Relaxed structures from a DFT study of interstitial H in amorphous In-Zn oxide (In:Zn = 1:5)

They can include metastable forms and reference structures, such as a clean host or a free molecule. Learned potentials proposed many of the starting structures, and made any amorphous part.

A periodic cell (HIn12O78Zn60, charge -1), relaxed in r2SCAN:
151
Lattice="12.1805 0 0 0 12.1805 0 0 0 12.1805" pbc="T T T"
Zn 1.106 11.991 0.223
O 9.41 1.428 0.341
O 4.869 10.545 0.293
O 0.797 1.766 0.774
Zn 4.966 2.711 0.776
Zn 6.638 10.887 0.891
Zn 8.951 9.117 0.955
Zn 7.633 1.174 1.064
O 8.644 7.168 1.051
O 11.101 3.894 1.239
In 1.159 4.124 1.167
O 1.035 6.249 1.164
O 4.239 0.96 1.278
Zn 2.928 6.66 1.265
Zn 10.609 6.943 1.258
O 11.012 8.96 1.41
In 10.979 1.767 1.507
Zn 7.704 4.502 1.513
O 4.077 8.202 1.527
O 6.722 2.751 1.631
O 3.292 3.575 1.574
Zn 0.875 9.115 1.623
O 1.793 10.864 1.62
O 6.072 5.684 1.73
Zn 3.623 10.139 1.709
Zn 2.624 1.752 2.04
O 7.274 9.349 1.97
Zn 6.998 7.365 2.194
O 9.554 11.499 2.615
O 6.825 12.119 2.553
Zn 4.621 4.689 2.735
Zn 4.983 0.236 3.076
O 10.811 6.367 3.09
Zn 10.777 10.05 3.101
O 0.832 4.241 3.23
Zn 10.553 4.397 3.17
Zn 0.651 6.318 3.206
O 1.658 8.21 3.182
O 8.555 4.166 3.295
O 3.294 5.955 3.251
O 10.873 2.014 3.544
Zn 7.084 2.566 3.516
Zn 3.698 7.868 3.47
O 3.887 10.814 3.525
In 7.909 10.549 3.637
Zn 1.89 11.297 3.565
O 1.905 1.13 3.686
Zn 9.601 0.622 4.051
O 5.73 3.891 4.138
O 7.444 6.944 4.087
O 0.197 10.425 4.07
Zn 9.441 7.157 4.212
O 9.446 9.128 4.28
In 0.537 2.682 4.53
Zn 7.249 5.093 4.554
O 8.004 1.639 4.92
O 4.839 0.843 4.961
Zn 2.563 5.232 4.975
O 4.58 8.317 5.076
In 1.048 8.61 5.149
O 0.963 6.396 5.171
O 11.066 4.096 5.284
Zn 6.544 8.136 5.318
O 6.722 10.155 5.291
Zn 4.697 10.366 5.262
O 2.607 3.216 5.584
O 10.006 11.78 5.584
In 2.839 0.942 5.708
In 9.383 3.013 5.747
Zn 4.645 3.537 5.678
O 2.078 11.124 5.815
In 12.063 11.48 5.94
Zn 6.372 0.97 6.149
O 0.491 1.351 6.116
O 9.8 6.925 6.187
Zn 9.839 9.018 6.246
O 4.081 5.369 6.307
O 7.956 4.436 6.352
O 11.788 9.29 6.496
In 11.617 5.684 6.593
Zn 4.008 7.317 6.653
O 2.275 8.262 6.878
O 5.552 2.56 7.115
O 6.842 7.556 7.124
Zn 6.9 10.286 7.337
O 4.697 10.452 7.279
Zn 2.805 10.102 7.381
O 9.931 2.094 7.549
In 9.327 12.069 7.543
Zn 2.338 3.281 7.588
In 8.341 6.187 7.584
O 7.22 0.11 7.652
O 8.897 9.924 7.662
O 2.881 1.281 7.792
Zn 11.91 2.142 7.754
Zn 7.103 3.417 7.844
O 0.549 3.976 7.848
Zn 0.98 7.283 7.952
O 11.383 11.582 7.986
Zn 4.793 5.068 8.168
Zn 12.001 9.748 8.392
O 10.188 5.42 8.522
O 4.38 6.943 8.578
Zn 4.549 1.833 8.674
O 6.692 5.156 8.836
O 1.613 10.439 8.869
O 3.673 3.691 8.982
Zn 1.987 0.214 9.146
H 10.302 4.6 9.059
In 6.241 7.701 9.167
O 6.679 9.742 9.305
Zn 4.916 10.607 9.28
O 0.448 1.39 9.441
O 7.584 2.504 9.502
Zn 9.524 2.297 9.598
Zn 0.607 4.728 9.605
O 8.46 7.356 9.587
Zn 8.791 9.419 9.571
O 9.354 0.323 9.708
O 1.344 6.578 9.735
Zn 10.471 7.007 9.736
O 11.016 8.827 9.707
O 5.066 0.363 9.841
Zn 7.09 0.54 9.777
Zn 11.358 12.124 9.828
Zn 3.182 7.265 10.049
O 10.903 3.453 10.316
O 3.883 9.11 10.288
Zn 6.947 4.006 10.534
Zn 2.177 9.96 10.709
Zn 3.365 4.259 10.824
Zn 0.337 2.388 11.025
O 2.476 11.935 11.023
O 1.466 3.971 11.221
O 6.188 7.327 11.285
O 5.228 3.872 11.442
Zn 8.111 6.728 11.434
O 9.205 9.926 11.44
O 10.926 6.356 11.546
Zn 0.64 6.986 11.534
Zn 11.274 9.602 11.543
O 3.494 6.112 11.626
O 11.546 11.574 11.642
Zn 9.276 11.864 11.63
Zn 4.309 0.056 11.66
O 7.223 12.172 11.734
Zn 10.187 4.48 11.8
O 8.235 4.755 11.809
O 1.017 8.878 11.826
Zn 4.951 8.689 11.927
Zn 5.355 5.766 12.12

A periodic cell (HIn12O78Zn60, charge -1), relaxed in HSE06:
151
Lattice="12.1805 0 0 0 12.1805 0 0 0 12.1805" pbc="T T T"
Zn 1.094 12.005 0.215
O 4.863 10.544 0.307
O 9.423 1.389 0.401
O 0.79 1.788 0.755
Zn 4.973 2.712 0.798
Zn 6.623 10.891 0.912
O 8.649 7.177 1.041
Zn 8.957 9.126 0.961
Zn 7.641 1.148 1.101
O 11.103 3.918 1.218
In 1.157 4.133 1.153
O 1.044 6.244 1.158
O 4.231 0.967 1.278
Zn 2.93 6.664 1.259
Zn 10.606 6.956 1.26
O 11.009 8.967 1.426
In 10.997 1.82 1.5
Zn 7.692 4.495 1.508
O 4.062 8.211 1.53
O 6.73 2.737 1.643
O 3.284 3.587 1.566
Zn 0.863 9.139 1.629
O 1.785 10.883 1.624
O 6.069 5.688 1.726
Zn 3.612 10.148 1.719
Zn 2.615 1.763 2.031
O 7.277 9.343 1.972
Zn 7.022 7.356 2.199
O 9.514 11.466 2.648
O 6.81 12.099 2.576
Zn 4.625 4.708 2.742
Zn 4.971 0.239 3.088
O 10.812 6.367 3.088
Zn 10.762 10.046 3.132
O 0.796 4.211 3.206
Zn 10.567 4.401 3.174
Zn 0.656 6.307 3.191
O 1.653 8.227 3.189
O 8.563 4.178 3.286
O 3.278 5.948 3.252
O 10.88 2.014 3.53
Zn 7.099 2.602 3.53
Zn 3.674 7.861 3.472
O 3.884 10.813 3.541
In 7.894 10.522 3.641
Zn 1.882 11.3 3.574
O 1.905 1.137 3.684
Zn 9.606 0.623 4.041
O 5.736 3.915 4.144
O 7.454 6.939 4.087
O 0.194 10.416 4.082
Zn 9.449 7.153 4.224
O 9.436 9.118 4.302
In 0.534 2.673 4.524
Zn 7.272 5.093 4.564
O 8.025 1.663 4.921
O 4.828 0.898 4.953
Zn 2.557 5.235 4.988
O 0.954 6.39 5.144
O 4.593 8.285 5.067
In 1.019 8.585 5.145
O 11.069 4.087 5.305
Zn 6.552 8.115 5.331
O 6.721 10.135 5.289
Zn 4.699 10.32 5.26
O 2.607 3.212 5.571
O 10.025 11.807 5.587
In 2.837 0.949 5.699
Zn 4.642 3.529 5.67
In 9.398 3.011 5.768
O 2.066 11.156 5.809
In 12.065 11.484 5.939
Zn 6.372 0.985 6.137
O 0.488 1.356 6.105
O 9.792 6.907 6.198
O 4.065 5.359 6.321
Zn 9.846 8.999 6.261
O 7.974 4.425 6.361
O 11.793 9.296 6.494
In 11.617 5.69 6.6
Zn 4.001 7.312 6.654
O 2.27 8.264 6.851
O 5.55 2.565 7.116
O 6.864 7.523 7.128
Zn 6.911 10.298 7.329
O 4.677 10.443 7.27
Zn 2.779 10.106 7.355
O 9.928 2.081 7.549
In 9.33 12.064 7.533
O 7.23 0.108 7.625
Zn 2.355 3.261 7.576
In 8.352 6.164 7.596
O 8.906 9.93 7.661
O 2.887 1.273 7.782
Zn 11.911 2.134 7.755
Zn 7.098 3.414 7.846
O 0.574 3.946 7.865
Zn 0.983 7.258 7.927
O 11.379 11.594 7.977
Zn 4.792 5.071 8.175
Zn 11.993 9.768 8.39
O 10.174 5.395 8.543
O 4.406 6.953 8.575
Zn 4.55 1.824 8.668
O 6.697 5.143 8.835
O 1.612 10.446 8.86
O 3.671 3.694 8.992
Zn 1.977 0.219 9.146
H 10.315 4.585 9.084
In 6.263 7.699 9.155
O 6.678 9.731 9.281
Zn 4.916 10.595 9.262
O 0.441 1.385 9.448
O 7.557 2.489 9.502
Zn 9.492 2.278 9.582
Zn 0.735 4.787 9.552
O 8.463 7.352 9.582
Zn 8.8 9.413 9.567
O 9.337 0.304 9.701
O 1.381 6.63 9.744
Zn 10.477 7.002 9.723
O 11.023 8.821 9.697
O 5.067 0.351 9.84
Zn 7.089 0.526 9.796
Zn 11.342 12.138 9.821
Zn 3.22 7.274 10.052
O 10.843 3.42 10.325
O 3.88 9.124 10.295
Zn 6.949 3.997 10.533
Zn 2.168 9.966 10.699
Zn 3.38 4.25 10.846
Zn 0.301 2.442 10.991
O 2.469 11.935 11.022
O 1.462 3.994 11.208
O 6.184 7.335 11.268
Zn 8.104 6.733 11.432
O 9.208 9.917 11.439
O 5.236 3.868 11.456
O 10.929 6.371 11.543
Zn 0.639 7.002 11.535
Zn 11.27 9.602 11.536
O 3.509 6.112 11.628
O 11.545 11.566 11.625
Zn 9.281 11.859 11.633
Zn 4.296 0.042 11.661
Zn 10.182 4.503 11.778
O 8.225 4.764 11.807
O 1.013 8.891 11.834
O 7.234 12.165 11.755
Zn 4.94 8.691 11.932
Zn 5.367 5.769 12.112
